Relaxed crystal structures

LiYbSb (Pnma), relaxed in r2SCAN:
{"group": "Pnma", "cell": {"a": 7.495, "b": 4.609, "c": 8.22}, "sites": [["Li", "4c", 0.1583, 0.25, 0.0741], ["Yb", "4c", 0.009, 0.25, 0.7072], ["Sb", "4c", 0.267, 0.25, 0.4033]]}

LiYbAs (Pnma), relaxed in r2SCAN:
{"group": "Pnma", "cell": {"a": 7.106, "b": 4.241, "c": 7.908}, "sites": [["Li", "4c", 0.1467, 0.25, 0.0661], ["Yb", "4c", 0.0193, 0.25, 0.6942], ["As", "4c", 0.2651, 0.25, 0.3936]]}

YbScAs (I4/mmm), relaxed in r2SCAN:
{"group": "I4/mmm", "cell": {"a": 4.248, "c": 15.201}, "sites": [["Sc", "4c", 0, 0.5, 0], ["Yb", "4e", 0, 0, 0.3244], ["As", "4e", 0, 0, 0.1292]]}

YbYAs (I4/mmm), relaxed in r2SCAN:
{"group": "I4/mmm", "cell": {"a": 4.436, "c": 15.689}, "sites": [["Y", "4c", 0, 0.5, 0], ["Yb", "4e", 0, 0, 0.3212], ["As", "4e", 0, 0, 0.1348]]}

CaYbAs (I4/mmm), relaxed in r2SCAN:
{"group": "I4/mmm", "cell": {"a": 4.479, "c": 15.767}, "sites": [["Ca", "4c", 0, 0.5, 0], ["Yb", "4e", 0, 0, 0.3208], ["As", "4e", 0, 0, 0.1367]]}

LiYbAs (P-62m), relaxed in r2SCAN:
{"group": "P-62m", "cell": {"a": 7.038, "c": 4.215}, "sites": [["Yb", "3g", 0.5799, 0, 0.5], ["Li", "3f", 0.2365, 0, 0], ["As", "2c", "1/3", "2/3", 0], ["As", "1b", 0, 0, 0.5]]}

YbMgSi (Pnma), relaxed in r2SCAN:
{"group": "Pnma", "cell": {"a": 7.237, "b": 4.336, "c": 8.324}, "sites": [["Mg", "4c", 0.1449, 0.25, 0.0624], ["Yb", "4c", 0.0228, 0.25, 0.6814], ["Si", "4c", 0.2626, 0.25, 0.3838]]}

YbScAs (P-62m), relaxed in r2SCAN:
{"group": "P-62m", "cell": {"a": 7.505, "c": 4.105}, "sites": [["Yb", "3g", 0.5923, 0, 0.5], ["Sc", "3f", 0.2489, 0, 0], ["As", "2c", "1/3", "2/3", 0], ["As", "1b", 0, 0, 0.5]]}

YbScAs (P-62m), no spin, relaxed in r2SCAN:
{"group": "P-62m", "cell": {"a": 7.491, "c": 4.08}, "sites": [["Yb", "3g", 0.6014, 0, 0.5], ["Sc", "3f", 0.2596, 0, 0], ["As", "2c", "1/3", "2/3", 0], ["As", "1b", 0, 0, 0.5]]}

LiYbAs (P63/mmc), relaxed in r2SCAN:
{"group": "P6_3/mmc", "cell": {"a": 4.331, "c": 7.278}, "sites": [["Yb", "2a", 0, 0, 0], ["Li", "2c", "1/3", "2/3", 0.25], ["As", "2d", "1/3", "2/3", 0.75]]}

LiYbAs (P-6m2), relaxed in r2SCAN:
{"group": "P-6m2", "cell": {"a": 4.197, "c": 3.991}, "sites": [["Yb", "1a", 0, 0, 0], ["As", "1d", "1/3", "2/3", 0.5], ["Li", "1f", "2/3", "1/3", 0.5]]}

LiYbAs (P4/nmm), relaxed in r2SCAN:
{"group": "P4/nmm", "origin": 2, "cell": {"a": 4.16, "c": 6.961}, "sites": [["Li", "2a", 0.75, 0.25, 0], ["Yb", "2c", 0.25, 0.25, 0.6613], ["As", "2c", 0.25, 0.25, 0.2367]]}
